Relaxed structures: amorphous Nb0.6Ba0.4O1.9 on 4H-SiC

The learned potential PET-MAD made the insulator by melting and quenching. DFT then relaxed each cell, the stacks only partly.

A cell of the glass alone (Ba13Nb20O63), relaxed in r2SCAN:
96
Lattice="12.3982 0.1867 -0.115 0.1867 12.026 0.2708 -0.115 0.2708 12.3485" pbc="T T T"
O 7.974 1.456 0.119
Nb 10.719 5.245 0.146
Nb 0.99 6.787 0.166
O 0.543 8.525 0.438
O 3.205 10.357 0.713
O 5.588 8.746 0.76
Nb 7.35 11.917 0.811
O 5.357 12.083 0.756
O 2.461 6.524 1.183
O 1.859 2.934 1.296
O 11.999 6.33 1.421
O 8.839 10.747 1.487
O 10.059 4.908 1.975
Ba 4.056 4.888 2.381
O 11.698 1.995 2.522
Ba 9.068 2.534 2.455
Nb 5.852 8.506 2.63
Nb 0.896 2.654 2.849
O 7.043 11.938 2.758
Ba 2.014 8.694 2.861
Ba 4.086 0.256 2.966
O 5.751 6.748 3.054
O 7.574 8.955 3.179
Nb 11.256 5.749 3.326
O 4.554 9.57 3.334
Nb 8.536 10.834 3.433
O 10.223 7.448 3.503
O 7.242 4.09 3.682
O 0.462 4.337 3.656
O 9.761 12.102 3.75
O 1.842 1.464 3.901
O 3.044 6.521 3.998
O 12.253 9.752 4.142
O 4.624 2.973 4.199
O 10.344 4.897 4.644
O 12.423 6.963 4.561
Ba 11.888 0.295 4.747
O 7.197 1.545 4.731
Ba 7.926 6.459 4.812
Nb 11.232 8.414 4.875
Nb 6.266 3.226 4.967
O 9.503 9.67 4.961
O 7.385 10.998 5.103
O 2.62 8.813 5.55
Nb 3.228 6.808 5.776
O 4.74 12.018 5.821
Nb 6.236 0.373 6.034
O 6.35 4.677 6.25
O 3.513 4.963 6.438
O 4.902 7.218 6.365
O 10.323 7.406 6.443
O 0.319 2.174 6.546
Nb 8.254 9.887 6.517
Ba 12.215 5.013 6.634
O 7.375 8.383 6.682
O 5.867 2.025 6.786
Ba 3.12 2.192 6.801
O 12.059 9.145 6.766
O 1.695 6.872 7.04
Nb 1.54 9.39 6.972
O 1.454 11.197 6.978
O 10.767 0.39 7.304
O 7.115 11.117 7.597
Nb 5.09 5.24 7.693
O 9.636 9.877 7.832
Nb 12.33 1.6 8.095
Nb 10.812 8.05 8.216
O 4.782 3.78 8.589
O 6.596 6.221 8.568
O 12.218 6.995 8.621
O 2.326 8.94 8.583
Ba 5.354 8.748 8.686
O 3.866 6.5 8.822
O 11.393 2.932 8.935
O 1.602 1.598 8.957
Nb 1.987 6.585 9.009
O 9.398 7.1 9.017
O 1.622 4.837 9.107
Nb 10.682 11.221 9.059
O 11.306 9.438 9.618
O 12.216 12.062 9.793
Nb 7.854 6.399 10.001
O 9.411 11.738 10.208
Ba 8.968 2.532 10.255
O 4.269 10.396 10.547
O 7.755 4.721 10.656
O 7.041 7.858 10.74
O 1.756 7.353 10.764
Ba 1.573 10.163 10.81
Ba 0.832 3.233 11.03
O 12.256 5.774 11.477
O 9.4 6.658 11.698
Ba 8.973 9.324 11.784
O 6.895 10.952 11.798
O 10.505 3.762 11.973
Nb 4.745 10.616 12.275

A cell of the glass alone (Ba13Nb20O63), relaxed in r2SCAN:
96
Lattice="11.3576 -0.4971 0.1638 -0.4971 12.5595 0.6171 0.1638 0.6171 12.1316" pbc="T T T"
Nb 10.255 9.038 0.766
O 4.251 0.398 0.922
Ba 6.149 2.66 0.877
O 9.305 5.322 0.926
O 0.369 8.402 0.865
O 8.875 2.434 1.361
O 11.209 3.492 1.546
Ba 3.038 9.029 1.649
O 10.338 10.628 1.57
O 7.204 10.344 1.678
O 2.599 5.942 1.772
O 6.914 0.223 2.113
O 6.891 6.904 2.237
O 10.459 0.459 2.352
Ba -0.119 6.431 2.413
Nb 10.384 2.235 2.682
O 9.463 8.224 2.68
Nb 4.102 0.105 2.939
O 4.253 2.078 2.987
O 4.505 10.816 3.187
Nb 6.378 11.063 3.245
O 6.461 3.586 3.27
Nb 7.975 7.466 3.495
O 0.53 2.841 3.758
O 1.966 12.067 3.832
Ba 2.801 4.115 3.856
O 9.313 2.986 4.125
O 8.905 5.767 4.085
O 6.778 8.979 4.081
Ba 10.829 10.86 4.149
Nb 5.727 2.414 4.393
O 5.077 0.247 4.559
O 1.127 6.47 4.829
O 7.256 1.52 5.041
O 7.045 11.22 5.063
Nb 9.208 4.386 5.358
O 11.107 -0.146 5.517
O 2.245 1.915 5.561
Nb 0.451 2.008 5.6
O 4.852 3.493 5.609
O 7.962 7.54 5.688
O 10.821 8.718 5.834
O 11.037 3.646 5.989
Nb 6.811 9.362 6.08
Nb 6.813 0.049 6.228
O 7.824 4.031 6.409
Nb 0.785 5.637 6.393
O 10.021 5.892 6.662
O 5.536 8.234 6.7
O 2.47 4.947 6.759
Nb 9.567 7.958 6.812
Ba 5.843 5.684 7.024
O 8.325 0.261 7.188
O 8.412 9.516 7.193
O 5.898 10.706 7.219
O 5.711 0.94 7.37
O 0.173 2.047 7.467
Ba 3.43 2.144 7.792
O 0.689 6.319 8.193
O 10.143 7.704 8.585
O 10.119 3.703 8.732
O 3.206 7.174 8.689
Ba 7.688 2.349 8.816
O 4.319 4.54 8.83
O 8.042 5.799 8.82
Ba 9.739 11.597 8.774
Nb 2.709 5.393 8.934
Nb 9.854 5.554 8.884
Ba 4.466 9.443 9.033
O 1.6 3.754 9.07
O 2.08 10.749 9.517
Nb 11.33 2.186 9.579
O 9.766 1.138 9.668
O 1.05 0.965 9.779
O 3.762 0.516 9.937
Ba 0.942 8.268 10.107
O 10.399 5.777 10.642
O 6.331 8.963 10.807
O 7.78 11.469 10.826
Nb 1.509 11.906 10.812
O 2.31 5.738 10.864
O 6.319 1.317 11.015
O -0.185 10.805 11.025
O 10.961 2.936 11.269
O 8.205 4.111 11.268
Ba 7.477 6.735 11.538
O 3.535 8.209 11.675
Nb 7.051 10.26 11.878
Nb 4.402 12.812 12.022
Ba 9.297 0.686 12.235
Nb 9.799 4.353 12.199
O 5.108 5.63 12.195
Nb 3.472 6.447 12.192
O 8.704 9.145 12.182
O 5.158 11.072 12.164
O 2.338 11.555 12.421

A cell of the glass alone (Ba13Nb20O63), relaxed in r2SCAN:
96
Lattice="12.7053 -0.064 0.0087 -0.064 11.6725 0.46 0.0087 0.46 11.989" pbc="T T T"
O 10.879 -0.049 0.038
O 3.902 5.517 0.322
Ba 4.046 8.181 0.342
Nb 9.177 0.184 0.557
O 11.484 2.953 0.658
O 10.885 5.837 0.773
Ba 3.809 0.612 1.042
O 0.884 5.069 0.996
Ba 8.864 3.961 1.326
Nb 12.657 6.842 1.297
O 5.11 3.399 1.533
O 1.731 7.619 1.742
O 1.434 10.631 1.824
Nb 12.329 3.831 1.999
O 12.106 8.498 1.969
O 6.228 1.069 2.247
O 9.091 1.413 2.166
O 4.843 9.83 2.211
O 8.494 10.644 2.364
Ba 2.93 4.803 2.821
O 0.813 2.832 2.857
Nb 1.128 9.244 2.897
O 12.304 5.797 3.008
Nb 5.882 2.682 3.194
O 10.821 3.851 3.283
O 7.018 4.307 3.316
O 9.132 6.212 3.282
Nb 7.948 0.332 3.354
O 2.812 9.177 3.842
Nb 4.815 10.109 4.019
O 4.35 2.854 4.128
Nb 10.636 5.708 4.112
O 12.622 9.886 4.239
Ba 11.813 0.74 4.301
O 3.956 11.655 4.32
O 7.242 1.831 4.416
O 6.679 10.508 4.414
O 1.058 7.57 4.669
Ba 8.678 8.795 4.809
Nb 7.737 5.082 4.955
O 3.461 6.245 4.961
O 11.065 7.393 4.954
O 9.157 11.597 5.067
O 7.088 6.714 5.323
O 9.62 4.827 5.508
Nb 2.919 7.889 5.487
O 4.635 8.783 5.46
Nb 12.546 8.551 5.773
Ba 3.39 1.279 6.166
O 6.923 4.066 6.179
O 0.895 0.641 6.315
O 1.543 9.256 6.454
O 11.53 10.091 6.63
Ba 8.534 1.883 6.706
O 11.012 1.214 6.942
Ba 5.112 5.799 7.222
O 3.783 3.617 7.422
O 3.044 7.603 7.435
O 12.045 7.732 7.451
O 9.083 8.914 7.454
Nb 12.289 11.804 8.08
Nb 10.735 9.015 8.172
Nb 2.288 9.233 8.419
O 3.562 10.586 8.396
O 7.252 0.577 8.609
O 7.299 5.745 8.7
O 0.632 10.076 8.796
O 3.862 1.357 8.85
O 8.525 2.974 9.123
O 0.058 0.97 9.217
Nb 3.462 3.237 9.2
O 10.745 10.578 9.178
O 1.712 3.543 9.378
Ba 7.843 9.735 9.745
O 4.249 5.02 9.772
O 10.219 7.937 9.83
Nb 7.724 4.554 9.918
O 11.98 5.369 9.946
O 2.494 8.429 10.041
Ba 11.287 2.791 10.105
Nb 7.251 1.501 10.21
O 6.21 3.21 10.158
Nb 4.337 11.35 10.191
O 5.383 9.81 10.345
Ba 1.785 5.96 10.431
O 9.375 5.234 10.742
Nb 10.887 6.47 10.827
O 5.588 0.75 10.871
O 3.758 3.071 11.336
O 12.532 7.669 11.415
Ba 0.106 10.626 11.392
O 3.051 11.035 11.408
O 8.107 11.564 11.521
O 8.485 2.295 11.619
Nb 4.909 4.568 11.644
O 6.763 5.205 11.569

A cell of the glass alone (Ba13Nb20O63), relaxed in r2SCAN:
96
Lattice="12.3369 0.3399 0.2239 0.3399 12.239 -0.1885 0.2239 -0.1885 12.1457" pbc="T T T"
O 0.991 10.688 -0.112
Ba 0.574 3.027 0.377
O 10.074 2.321 0.547
O 8.671 4.404 0.573
O 10.754 11.762 0.896
O 11.65 7.21 1.071
O 2.021 8.261 1.164
Nb 0.981 6.65 1.384
Nb 6.229 10.922 1.436
Nb 12.658 11.772 1.585
O 7.975 11.622 1.652
O 0.66 0.864 1.762
O 6.283 9.058 1.801
O 9.648 9.258 1.9
Nb 9.395 3.278 2.168
O 1.032 4.914 2.259
Nb 9.782 10.918 2.425
O 1.808 10.646 2.594
O 5.195 11.862 2.595
O 11.054 3.888 2.675
O 3.985 8.123 2.868
O 8.765 1.814 3.007
Ba 9.84 6.876 2.999
Nb 2.242 8.869 3.028
O 6.146 6.217 3.12
O 8.357 4.617 3.249
O 11.558 11.126 3.202
O 0.899 7.574 3.309
Nb 5.831 7.955 3.361
O 5.478 3.606 3.88
Nb 0.211 4.247 3.987
O 7.729 8.327 4
Ba 2.251 0.615 4.098
O 9.061 10.976 4.231
Ba 6.675 0.944 4.423
Nb 6.886 4.517 4.482
O 0.57 2.542 4.565
O 11.161 5.609 4.85
O 2.687 9.276 4.924
O 1.483 5.145 4.971
O 5.289 8.457 5.114
O 10.274 8.686 5.12
Nb 8.58 9.268 5.375
O 7.5 3.189 5.576
O 4.229 1.517 5.775
Ba 11.2 11.585 5.779
Ba 3.653 4.591 5.852
O 6.258 5.747 5.939
O 7.169 10.784 5.879
Ba 12.493 7.476 6.253
O 0.905 0.008 6.385
Nb 3.82 8.51 6.36
O 2.877 7.021 6.526
O 7.959 8.166 6.847
O 0.508 9.682 7.195
O 9.404 10.198 7.243
O 8.764 0.619 7.3
O 8.626 5.558 7.355
Nb 7.79 11.619 7.408
Nb 1.716 11.048 7.537
Nb 4.205 1.44 7.61
Nb 6.724 6.676 7.594
O 3.353 9.856 7.626
O 6.044 0.637 7.708
O 5.271 7.877 7.742
O 3.056 3.01 7.79
O 11.404 4.957 8.027
Ba 7.627 3.03 8.122
O 3.072 0.171 8.209
Ba 0.606 2.296 8.359
O 10.482 7.711 8.5
Nb 9.962 5.852 8.564
O 6.288 5.372 8.786
Nb 8.946 9.022 8.775
O 7.516 10.529 8.997
O 0.931 11.68 9.04
O 5.148 2.535 9.098
O 3.14 5.414 9.105
O 7.812 7.577 9.314
Nb 3.771 3.683 9.779
Ba 4.89 9.688 9.84
O 2.406 8.043 9.989
O 9.239 4.946 10.091
O 9.812 9.763 10.196
O 8.81 2.077 10.279
O 2.374 2.738 10.448
Ba 12.46 9.606 10.368
Nb 3.249 6.582 10.631
O 11.555 3.429 10.662
O 4.858 7.392 11.024
Nb 9.81 3.305 11.217
O 4.533 4.601 11.182
Ba 8.963 12.006 11.285
Ba 6.872 5.832 11.377
O 6.14 11.042 11.827
O 2.044 5.773 11.918

A cell of the glass alone (Ba13Nb20O63), relaxed in r2SCAN:
96
Lattice="12.1459 -0.2685 0.1679 -0.2685 11.7925 0.4132 0.1679 0.4132 12.6413" pbc="T T T"
Nb 9.349 6.453 0.491
Nb 11.678 8.492 0.496
O 2.062 0.271 0.558
O 1.404 4.346 0.612
O 0.849 7.116 0.937
O 10.711 4.976 1.07
O 10.294 7.765 1.665
O 3.416 9.838 1.794
O 4.002 2.855 1.895
O 7.887 6.891 1.876
O 0.165 9.764 1.857
Ba 5.108 0.438 2.033
Nb 1.865 10.665 2.149
Ba 1.23 2.315 2.198
Ba 8.951 3.275 2.388
O 4.984 5.41 2.501
Ba 3.011 7.244 2.655
O 2.475 0.094 3.218
Nb 4.451 3.879 3.369
O 2.514 4.561 3.384
O 7.336 0.918 3.465
O 10.986 1.832 3.487
Nb 7.751 7.48 3.681
O 1.744 9.425 3.943
O 4.906 1.974 4.244
O 6.483 3.904 4.202
O 8.713 8.932 4.163
O 6.095 7.872 4.316
O 10.545 4.446 4.373
Ba 11.371 8.248 4.367
Nb 6.714 2.026 4.791
O 8.302 6.109 4.834
O 4.42 10.726 4.859
O 0.694 3.34 5.127
O 1.762 6.638 5.065
Nb 10.834 2.492 5.161
O 8.916 2.594 5.227
Nb 2.649 10.582 5.159
Nb 2.014 4.668 5.298
O 3.857 4.254 5.43
Ba 6.858 10.374 5.639
Nb 9.721 5.118 5.936
Ba 5.902 5.77 6.108
O 2.626 9.039 6.336
O 11.101 0.98 6.389
O 6.864 1.088 6.369
O 10.727 6.515 6.353
O 11.217 9.87 6.418
O 1.616 11.699 6.403
Nb 2.18 7.299 6.941
O 10.601 3.763 6.962
O 1.859 5.255 7.139
Nb -0.17 11.541 7.051
O 8.133 4.856 7.334
O 3.971 7.017 7.648
O 5.622 9.552 7.887
Ba 8.894 1.893 8.141
O 0.899 7.697 8.087
O 6.609 6.849 8.484
Ba 11.808 5.24 8.856
O 8.072 10.809 8.996
O 11.924 10.98 9.005
Nb 8.148 5.672 9.066
O 9.512 6.82 9.065
Nb 4.978 7.661 9.177
Nb 6.324 10.416 9.34
O 3.482 8.851 9.841
Ba 10.089 9.187 9.926
O 5.403 11.967 9.855
O 11.113 1.885 9.98
O 9.135 4.213 9.965
O 7.258 2.397 10.166
O 6.16 8.886 10.425
O 4.523 6.487 10.451
O 6.955 5.345 10.628
Ba 1.179 0.461 10.787
Nb 5.694 1.465 10.928
O 3.979 2.123 10.871
O 1.613 6.585 11.037
O 11.804 4.482 11.297
Nb 2.609 8.149 11.36
Nb 10.952 2.808 11.527
Nb 7.762 3.825 11.521
O 8.665 7.786 11.836
O 1.433 9.545 11.835
O 11.2 7.344 11.994
Ba 3.819 4.361 12.051
O 11.091 10.203 12.125
O 5.995 0.324 12.258
O 6.214 3.14 12.321
O 9.213 2.775 12.388
O 12.071 1.946 12.63
Nb 0.4 5.984 12.629
Ba 6.248 7.202 12.578
O 3.756 7.828 12.722
O 8.327 5.243 12.881

A periodic stack with two interfaces, and hydrogen caps where the channel is cut (Ba12C120H24Nb18O69Si120), relaxed in r2SCAN:
363
Lattice="9.2284 5.328 0 -9.2284 5.328 0 0 0 47.9319" pbc="T T T"
Si 1.501 2.656 0.011
Si 4.578 2.694 0.019
Si 3.06 5.312 0.037
Si 6.128 5.349 0.039
Si -1.659 8.041 0.115
Si 1.649 8.01 0.153
C -0.003 1.708 0.546
C -1.541 4.465 0.522
C -3.059 1.789 0.606
C 3.057 1.801 0.624
C -4.616 4.445 0.619
C -7.639 4.461 0.633
C 1.481 4.46 0.593
C -3.132 7.097 0.643
C -0.017 7.189 0.613
C 4.598 4.448 0.654
C 7.66 4.46 0.669
C 3.122 7.072 0.668
Si -3.071 1.78 2.491
Si -0.003 1.756 2.475
Si 3.074 1.778 2.513
Si -4.613 4.439 2.499
Si -1.54 4.441 2.466
Si 1.522 4.443 2.503
Si 4.61 4.442 2.529
Si -7.677 4.453 2.522
Si 7.687 4.45 2.538
Si -3.091 7.099 2.531
Si -0.006 7.118 2.526
Si 3.093 7.096 2.535
C -1.538 0.888 3.142
C 1.538 0.888 3.142
C -6.152 3.552 3.142
C -3.076 3.552 3.142
C 0 3.552 3.142
C 3.076 3.552 3.142
C 6.152 3.552 3.142
C -4.614 6.216 3.142
C -1.538 6.216 3.142
C 1.538 6.216 3.142
C 4.614 6.216 3.142
C 0 8.88 3.142
Si -1.538 0.888 5.036
Si 1.538 0.888 5.036
Si -6.152 3.552 5.036
Si -3.076 3.552 5.036
Si 0 3.552 5.036
Si 3.076 3.552 5.036
Si 6.152 3.552 5.036
Si -4.614 6.216 5.036
Si -1.538 6.216 5.036
Si 1.538 6.216 5.036
Si 4.614 6.216 5.036
Si 0 8.88 5.036
C -3.076 1.776 5.666
C 0 1.776 5.666
C 3.076 1.776 5.666
C -7.69 4.44 5.666
C -4.614 4.44 5.666
C -1.538 4.44 5.666
C 1.538 4.44 5.666
C 4.614 4.44 5.666
C 7.69 4.44 5.666
C -3.076 7.104 5.666
C 0 7.104 5.666
C 3.076 7.104 5.666
Si -3.076 1.776 7.554
Si 0 1.776 7.554
Si 3.076 1.776 7.554
Si -7.69 4.44 7.554
Si -4.614 4.44 7.554
Si -1.538 4.44 7.554
Si 1.538 4.44 7.554
Si 4.614 4.44 7.554
Si 7.69 4.44 7.554
Si -3.076 7.104 7.554
Si 0 7.104 7.554
Si 3.076 7.104 7.554
C 0 0 8.178
C -4.614 2.664 8.178
C -1.538 2.664 8.178
C 1.538 2.664 8.178
C 4.614 2.664 8.178
C -6.152 5.328 8.178
C -3.076 5.328 8.178
C 0 5.328 8.178
C 3.076 5.328 8.178
C 6.152 5.328 8.178
C -1.538 7.992 8.178
C 1.538 7.992 8.178
Si 0 0 10.071
Si -4.614 2.664 10.071
Si -1.538 2.664 10.071
Si 1.538 2.664 10.071
Si 4.614 2.664 10.071
Si -6.152 5.328 10.071
Si -3.076 5.328 10.071
Si 0 5.328 10.071
Si 3.076 5.328 10.071
Si 6.152 5.328 10.071
Si -1.538 7.992 10.071
Si 1.538 7.992 10.071
C -3.076 1.776 10.702
C 0 1.776 10.702
C 3.076 1.776 10.702
C -7.69 4.44 10.702
C -4.614 4.44 10.702
C -1.538 4.44 10.702
C 1.538 4.44 10.702
C 4.614 4.44 10.702
C 7.69 4.44 10.702
C -3.076 7.104 10.702
C 0 7.104 10.702
C 3.076 7.104 10.702
H -3.076 1.776 11.772
H 0 1.776 11.772
H 3.076 1.776 11.772
H -7.69 4.44 11.772
H -4.614 4.44 11.772
H -1.538 4.44 11.772
H 1.538 4.44 11.772
H 4.614 4.44 11.772
H 7.69 4.44 11.772
H -3.076 7.104 11.772
H 0 7.104 11.772
H 3.076 7.104 11.772
H -3.076 1.776 15.632
H 0 1.776 15.632
H 3.076 1.776 15.632
H -7.69 4.44 15.632
H -4.614 4.44 15.632
H -1.538 4.44 15.632
H 1.538 4.44 15.632
H 4.614 4.44 15.632
H 7.69 4.44 15.632
H -3.076 7.104 15.632
H 0 7.104 15.632
H 3.076 7.104 15.632
C -3.076 1.776 16.702
C 0 1.776 16.702
C 3.076 1.776 16.702
C -7.69 4.44 16.702
C -4.614 4.44 16.702
C -1.538 4.44 16.702
C 1.538 4.44 16.702
C 4.614 4.44 16.702
C 7.69 4.44 16.702
C -3.076 7.104 16.702
C 0 7.104 16.702
C 3.076 7.104 16.702
Si 0 0 17.333
Si -4.614 2.664 17.333
Si -1.538 2.664 17.333
Si 1.538 2.664 17.333
Si 4.614 2.664 17.333
Si -6.152 5.328 17.333
Si -3.076 5.328 17.333
Si 0 5.328 17.333
Si 3.076 5.328 17.333
Si 6.152 5.328 17.333
Si -1.538 7.992 17.333
Si 1.538 7.992 17.333
C 0 0 19.227
C -4.614 2.664 19.227
C -1.538 2.664 19.227
C 1.538 2.664 19.227
C 4.614 2.664 19.227
C -6.152 5.328 19.227
C -3.076 5.328 19.227
C 0 5.328 19.227
C 3.076 5.328 19.227
C 6.152 5.328 19.227
C -1.538 7.992 19.227
C 1.538 7.992 19.227
Si -3.076 1.776 19.85
Si 0 1.776 19.85
Si 3.076 1.776 19.85
Si -7.69 4.44 19.85
Si -4.614 4.44 19.85
Si -1.538 4.44 19.85
Si 1.538 4.44 19.85
Si 4.614 4.44 19.85
Si 7.69 4.44 19.85
Si -3.076 7.104 19.85
Si 0 7.104 19.85
Si 3.076 7.104 19.85
C -3.076 1.776 21.738
C 0 1.776 21.738
C 3.076 1.776 21.738
C -7.69 4.44 21.738
C -4.614 4.44 21.738
C -1.538 4.44 21.738
C 1.538 4.44 21.738
C 4.614 4.44 21.738
C 7.69 4.44 21.738
C -3.076 7.104 21.738
C 0 7.104 21.738
C 3.076 7.104 21.738
Si -1.538 0.888 22.369
Si 1.538 0.888 22.369
Si -6.152 3.552 22.369
Si -3.076 3.552 22.369
Si 0 3.552 22.369
Si 3.076 3.552 22.369
Si 6.152 3.552 22.369
Si -4.614 6.216 22.369
Si -1.538 6.216 22.369
Si 1.538 6.216 22.369
Si 4.614 6.216 22.369
Si 0 8.88 22.369
C -1.538 0.888 24.262
C 1.538 0.888 24.262
C -6.152 3.552 24.262
C -3.076 3.552 24.262
C 0 3.552 24.262
C 3.076 3.552 24.262
C 6.152 3.552 24.262
C -4.614 6.216 24.262
C -1.538 6.216 24.262
C 1.538 6.216 24.262
C 4.614 6.216 24.262
C 0 8.88 24.262
Si 0.008 1.772 24.874
Si 3.077 1.781 24.906
Si -4.627 4.433 24.927
Si -1.549 4.443 24.888
Si 1.537 4.444 24.921
Si 4.619 4.438 24.88
Si -3.07 7.099 24.88
Si 0.012 7.106 24.913
Si 3.083 7.101 24.924
Si 6.149 7.099 24.866
Si -1.54 9.759 24.872
Si 1.542 9.754 24.895
C 6.17 7.083 26.718
C 0.022 1.754 26.755
C 3.086 1.8 26.818
C -1.578 4.433 26.767
C 4.643 4.424 26.753
C 1.531 4.452 26.846
C -3.056 7.088 26.765
C 0.034 7.101 26.804
C 3.118 7.079 26.833
C -1.544 9.737 26.761
C 1.541 9.728 26.768
C -4.662 4.426 26.872
Si -1.534 2.647 27.299
Si -0.001 10.599 27.307
Si 1.527 2.679 27.421
Si -3.119 5.322 27.405
Si 3.13 5.299 27.416
Si 6.175 5.327 27.37
Si -4.57 7.995 27.388
Si -1.5 7.965 27.365
Si -0.064 5.329 27.465
Si -6.238 5.357 27.456
Si 4.678 7.941 27.466
Si 1.59 7.962 27.537
O -1.55 2.555 28.918
O -0.302 5.344 29.037
O 6.189 5.379 29.017
O -4.353 8.061 29.045
O -0.028 10.498 28.96
O -4.266 2.519 29.096
O 1.415 2.62 29.104
O 3.357 5.154 29.058
O -6.567 5.539 29.065
O -3.313 5.518 29.074
O -1.53 7.904 29.062
O 1.742 7.923 29.143
Nb 0.895 1.039 30.055
Nb -2.669 6.945 30.166
Nb -2.645 1.838 30.306
Nb 4.681 4.396 30.346
Ba 1.302 5.794 30.713
Ba -5.68 3.917 30.775
O -0.832 1.351 31.05
O 5.454 5.883 31.324
O -3.409 8.303 31.297
O -2.978 3.272 31.4
O 3.344 4.07 31.49
O -7.542 5.813 31.592
O -1.991 5.949 31.607
O -4.482 5.301 32.837
Nb -2.769 4.646 33.029
O 1.224 5.838 33.321
O -0.879 3.667 33.425
Ba 0.021 1.085 33.577
Ba 4.292 2.756 33.577
O -3.638 2.96 34
O 1.772 2.975 34.25
Nb 0.631 4.446 34.279
O 4.427 5.193 34.62
O -2.444 5.567 34.591
Nb 5.592 6.595 34.904
O 7.284 5.982 35.252
Ba -4.849 4.496 35.862
O 0.551 5.024 36.065
O -7.479 4.39 36.189
O -4.47 7.2 36.382
O 4.988 7.104 36.561
Ba -1.39 6.447 36.806
Ba 2.971 5.408 37.048
O -0.708 8.942 37.594
Nb 1.051 9.331 37.806
O -2.676 4.285 37.853
O 1.936 7.592 38.127
O 5.09 4.045 38.199
Ba 7.042 5.929 38.175
Nb -4.539 7.591 38.162
O -5.343 5.422 38.399
O 0.861 0.552 38.546
O -3.127 6.682 39.062
O 3.045 2.417 39.224
O -4.62 2.85 39.237
Nb -3.687 4.728 39.27
Nb -6.94 5.987 39.848
Nb 2.982 7.676 39.92
O 1.827 9.344 39.857
O 2.84 5.858 40.045
O 6.899 6.039 40.799
O -2.949 4.22 40.946
O -5.23 5.354 40.961
O 1.681 1.399 41.353
Ba 3.034 3.719 41.565
O 3.363 8.123 41.779
Nb -4.486 4.17 42.271
Nb 6.983 6.483 42.528
O -0.692 1.97 42.915
O -3.566 2.432 43.002
O -3.381 5.177 43.511
O 7.111 4.867 43.646
O 1.673 4.304 43.817
O -5.673 4.664 43.788
O 0.33 8.058 44.01
O 3.269 1.985 44.135
O 4.403 4.492 44.096
Ba -8.137 5.709 44.09
O -3.317 7.507 44.238
Ba -1.164 4.183 44.418
Ba 3.395 7.146 44.46
Nb 6.019 3.913 44.886
Nb -4.569 6.022 44.877
Nb 2.769 3.622 45.085
Nb 0.026 7.881 45.721
O -1.413 2.61 46.216
O -5.989 5.507 46.248
O -3.269 5.472 46.237
O -0.053 5.879 46.23
O -4.592 2.671 46.288
O 1.569 2.719 46.277
O 4.546 2.756 46.281
O 2.995 5.153 46.322
O 6.096 5.161 46.338
O 0.041 9.948 46.3
O 1.773 7.941 46.424
O -1.816 8.095 46.352
Si -1.525 2.638 47.798
Si -4.582 2.67 47.866
Si -3.12 5.333 47.891
Si -6.11 5.362 47.888
Si -0.029 5.429 47.868
Si 0.004 10.528 47.88
